Relaxed surfaces of AlLi3Pt6 (Cmmm)

Miller indices refer to the conventional cell with roughly a = 3.9 Å, b = 18.0 Å, c = 3.9 Å. A slab's termination, or an adsorbate's site, needn't be the most stable one. Unless it was free, the lattice is the bulk crystal's, which may come from another functional.

A (151) slab (5 Al, 15 Li and 30 Pt atoms), relaxed in r2SCAN:
50
Lattice="5.5248 0 0 1.2835 11.4529 0 0 0 23.1873" pbc="T T F"
Li 2.673 3.388 6.578
Li 2.656 7.831 7.065
Li 3.977 10.316 7.102
Pt 1.234 5.519 7.242
Pt 6.65 10.231 7.206
Pt 1.288 1.204 7.322
Pt 4.077 1.247 7.301
Al 5.45 3.363 7.251
Pt 4.07 5.547 7.251
Pt 5.472 7.898 7.263
Pt 1.346 3.816 9.318
Pt 4.067 3.795 9.324
Pt 4.007 8.52 9.341
Al 2.713 1.633 9.376
Li 5.478 1.641 9.394
Li 5.435 6.194 9.417
Pt 2.666 6.255 9.433
Li 1.273 8.548 9.406
Pt 2.626 10.882 9.474
Pt 5.395 10.896 9.506
Pt 1.362 2.187 11.495
Pt 4.117 2.202 11.534
Al 0 0 11.594
Li 2.762 0 11.594
Li 2.722 4.533 11.565
Pt 5.481 4.607 11.562
Pt 1.327 6.846 11.625
Li 4.086 6.92 11.623
Pt 2.692 9.251 11.654
Pt 5.447 9.266 11.693
Pt 1.414 0.557 13.681
Pt 4.183 0.571 13.713
Pt 2.801 2.933 13.846
Li 5.536 2.905 13.782
Pt 4.143 5.198 13.754
Li 1.373 5.259 13.77
Li 1.33 9.812 13.793
Al 4.095 9.82 13.811
Pt 5.462 7.637 13.869
Pt 2.741 7.658 13.864
Pt 1.336 3.555 15.924
Pt 2.738 5.906 15.937
Pt 5.575 5.934 15.945
Al 1.358 8.09 15.936
Pt 2.731 10.206 15.886
Pt 5.52 10.249 15.865
Pt 0.158 1.222 15.981
Li 2.831 1.136 16.085
Li 4.152 3.622 16.122
Li 4.135 8.065 16.61

A (021) slab (6 Al, 18 Li and 36 Pt atoms), relaxed in r2SCAN:
60
Lattice="7.7578 0 0 -1.9395 9.948 0 0 0 25.0604" pbc="T T F"
Li 3.883 9.014 6.933
Li -0.019 3.264 7.469
Li 3.899 3.273 7.469
Pt 1.943 7.449 8.016
Pt 5.814 7.442 8.02
Pt 1.938 1.403 8.401
Pt 5.819 1.386 8.383
Pt 0.006 5.748 8.619
Pt 3.874 5.757 8.633
Al 1.929 9.869 8.898
Al 5.83 9.865 8.894
Pt 1.942 4.066 9.042
Pt 5.817 4.079 9.078
Pt 0.001 8.425 9.577
Pt 3.879 8.423 9.586
Pt 0.002 2.357 10.063
Pt 3.877 2.363 10.061
Li 1.942 6.599 10.401
Li 5.817 6.594 10.404
Li 1.939 0.768 10.786
Li 5.819 0.77 10.781
Li 0.001 4.846 11.074
Li 3.879 4.845 11.084
Pt 1.941 9.161 11.416
Pt 5.818 9.155 11.417
Pt 1.938 3.135 11.846
Pt 5.82 3.135 11.839
Pt 0 7.345 12.163
Pt 3.879 7.342 12.169
Al 0 1.556 12.53
Al 3.879 1.556 12.53
Pt 1.939 5.718 12.892
Pt 5.818 5.714 12.897
Pt -0.001 9.925 13.221
Pt 3.88 9.925 13.214
Pt 0 3.904 13.644
Pt 3.878 3.899 13.644
Li 1.939 8.214 13.976
Li 5.818 8.214 13.986
Li 1.939 2.342 14.279
Li 5.818 2.343 14.275
Li 0.001 6.465 14.657
Li 3.877 6.461 14.659
Pt 3.881 0.748 15
Pt -0.002 0.755 14.998
Pt 1.939 4.637 15.475
Pt 5.818 4.634 15.483
Pt 0.002 8.981 15.983
Pt 3.876 8.993 16.018
Al -0.011 3.195 16.167
Al 3.889 3.191 16.162
Pt 1.944 7.302 16.428
Pt 5.813 7.312 16.441
Pt 1.939 1.726 16.678
Pt 5.82 1.709 16.66
Pt 0.004 5.618 17.04
Pt 3.875 5.611 17.044
Li 1.92 9.787 17.591
Li 5.837 9.796 17.592
Li 1.935 4.045 18.127

A (001) slab (3 Al, 9 Li and 18 Pt atoms), relaxed in r2SCAN with the first 10 atoms held:
30
Lattice="3.8789 0 0 -1.9395 9.137 0 0 0 24.0555" pbc="T T F"
Al 0 0 11.044
Pt 1.939 1.701 11.044
Li 0 3.602 11.044
Li 1.939 5.535 11.044
Pt 0 7.436 11.044
Li 1.939 0 13.011
Pt 0 1.706 13.011
Pt 1.939 3.684 13.011
Pt 0 5.453 13.011
Pt 1.939 7.431 13.011
Li 0 3.366 7.001
Li 1.94 5.771 7.001
Al 0 0 7.109
Pt 1.94 1.475 7.198
Pt -0.001 7.662 7.198
Pt 1.939 3.687 8.758
Pt 0 5.45 8.758
Pt 0 1.758 9.135
Pt 1.939 7.379 9.135
Li 1.939 0 9.175
Li 0 3.637 14.927
Li 1.939 5.5 14.927
Pt 1.94 1.661 14.983
Pt -0.001 7.476 14.983
Al 0 0 15.061
Pt 0 1.892 16.812
Pt 1.939 7.245 16.812
Pt 1.94 3.725 16.878
Pt 0 5.412 16.878
Li 1.939 0 17.367

A (131) slab (5 Al, 15 Li and 30 Pt atoms), relaxed in r2SCAN with the first 18 atoms held:
50
Lattice="5.5248 0 0 -1.4398 10.0325 0 0 0 26.3591" pbc="T T F"
Li -0.039 1.141 11.147
Al 2.723 1.141 11.147
Pt 2.684 9.049 11.7
Pt -0.078 9.054 11.702
Pt 1.323 6.678 12.141
Li 4.085 6.752 12.175
Li 2.723 4.421 12.634
Pt -0.039 4.495 12.668
Pt 1.362 2.119 13.107
Pt 4.124 2.124 13.109
Al 0 0 13.662
Li 2.762 0 13.662
Pt -0.039 7.908 14.216
Pt 2.723 7.913 14.218
Pt 4.124 5.537 14.657
Li 1.362 5.611 14.69
Li 0 3.281 15.15
Pt 2.762 3.355 15.184
Li 4.033 9.127 7.152
Li 2.641 6.606 7.524
Pt 1.185 8.802 7.461
Pt -0.163 6.649 7.746
Li 2.67 2.168 7.755
Pt 1.247 4.394 8.188
Pt 4.042 4.407 8.189
Al -0.074 2.342 8.677
Pt 1.33 0.331 9.147
Pt 4.065 0.336 9.098
Pt 3.959 7.925 9.587
Li 1.249 7.85 9.732
Li -0.103 5.57 10.175
Pt 2.697 5.639 10.155
Pt 1.344 3.243 10.621
Pt 4.067 3.205 10.617
Pt 1.409 0.991 15.581
Pt 4.174 1.023 15.602
Al 1.38 8.918 16.184
Li 4.12 8.92 16.165
Pt 0.022 6.807 16.669
Pt 2.754 6.787 16.666
Pt 1.412 4.357 17.234
Li 4.197 4.474 17.175
Pt 0.135 2.145 17.674
Li 2.841 2.16 17.842
Pt 0.013 9.794 18.115
Pt 2.778 9.821 18.099
Al 4.164 7.755 18.595
Pt -0.005 5.703 19.095
Pt 2.806 5.737 19.084
Li 1.388 7.869 19.277
